Relaxed structures: VF2Cl2

Hydrostatic pressure was applied to VF2Cl2. The atoms and the lattice relaxed at each pressure.

VF2Cl2 (P2/c), spin-polarized, relaxed in r2SCAN+D3(BJ) (doubtful: two programs disagree under rVV10):
{"group": "P2/c", "cell": {"a": 5.287, "b": 7.598, "c": 4.843, "beta": 96.72}, "sites": [["Cl", "4g", 0.2565, 0.3253, 0.4655], ["F", "4g", 0.1972, 0.0723, 0.9857], ["V", "2e", 0, 0.1394, 0.25]]}

VF2Cl2 (P2/c), spin-polarized, relaxed in rVV10 (doubtful: two programs disagree under rVV10):
{"group": "P2/c", "cell": {"a": 5.164, "b": 7.546, "c": 4.904, "beta": 96.98}, "sites": [["Cl", "4g", 0.2608, 0.3315, 0.4725], ["F", "4g", 0.203, 0.0742, 0.9829], ["V", "2e", 0, 0.1425, 0.25]]}

VF2Cl2 (P2/c), at 1.5 GPa, spin-polarized, relaxed in r2SCAN+D3(BJ) (doubtful: two programs disagree under rVV10):
{"group": "P2/c", "cell": {"a": 4.994, "b": 7.418, "c": 4.799, "beta": 95.78}, "sites": [["Cl", "4g", 0.2597, 0.3333, 0.4741], ["F", "4g", 0.2114, 0.0727, 0.9843], ["V", "2e", 0, 0.1422, 0.25]]}

VF2Cl2 (P2/c), at 1.5 GPa, spin-polarized, relaxed in rVV10 (doubtful: two programs disagree under rVV10):
{"group": "P2/c", "cell": {"a": 4.926, "b": 7.407, "c": 4.849, "beta": 96.3}, "sites": [["Cl", "4g", 0.2623, 0.3373, 0.4805], ["F", "4g", 0.2144, 0.0738, 0.9782], ["V", "2e", 0, 0.144, 0.25]]}

VF2Cl2 (P2/c), at 3 GPa, spin-polarized, relaxed in r2SCAN+D3(BJ) (doubtful: two programs disagree under rVV10):
{"group": "P2/c", "cell": {"a": 4.788, "b": 7.273, "c": 4.763, "beta": 96.16}, "sites": [["Cl", "4g", 0.2585, 0.3379, 0.4854], ["F", "4g", 0.2146, 0.0704, 0.9625], ["V", "2e", 0, 0.1404, 0.25]]}

VF2Cl2 (P2/c), at 3 GPa, spin-polarized, relaxed in rVV10 (doubtful: two programs disagree under rVV10):
{"group": "P2/c", "cell": {"a": 4.779, "b": 7.329, "c": 4.804, "beta": 95.66}, "sites": [["Cl", "4g", 0.2619, 0.3404, 0.4858], ["F", "4g", 0.2216, 0.0734, 0.9731], ["V", "2e", 0, 0.1446, 0.25]]}

VF2Cl2 (P2/c), at 4.5 GPa, spin-polarized, relaxed in r2SCAN+D3(BJ) (doubtful: two programs disagree under rVV10):
{"group": "P2/c", "cell": {"a": 4.662, "b": 7.222, "c": 4.729, "beta": 95.26}, "sites": [["Cl", "4g", 0.258, 0.3403, 0.4892], ["F", "4g", 0.2211, 0.0704, 0.9595], ["V", "2e", 0, 0.1416, 0.25]]}

VF2Cl2 (P2/c), at 4.5 GPa, spin-polarized, relaxed in rVV10 (doubtful: two programs disagree under rVV10):
{"group": "P2/c", "cell": {"a": 4.674, "b": 7.271, "c": 4.765, "beta": 95.07}, "sites": [["Cl", "4g", 0.2613, 0.3426, 0.4894], ["F", "4g", 0.2267, 0.0733, 0.9682], ["V", "2e", 0, 0.1451, 0.25]]}

VF2Cl2 (P2/c), at 6 GPa, spin-polarized, relaxed in r2SCAN+D3(BJ) (doubtful: two programs disagree under rVV10):
{"group": "P2/c", "cell": {"a": 4.571, "b": 7.18, "c": 4.698, "beta": 94.57}, "sites": [["Cl", "4g", 0.2577, 0.3421, 0.4917], ["F", "4g", 0.2258, 0.0705, 0.9564], ["V", "2e", 0, 0.1425, 0.25]]}

VF2Cl2 (P2/c), at 6 GPa, spin-polarized, relaxed in rVV10 (doubtful: two programs disagree under rVV10):
{"group": "P2/c", "cell": {"a": 4.593, "b": 7.224, "c": 4.731, "beta": 94.51}, "sites": [["Cl", "4g", 0.2609, 0.3443, 0.4919], ["F", "4g", 0.2306, 0.0734, 0.9637], ["V", "2e", 0, 0.1455, 0.25]]}
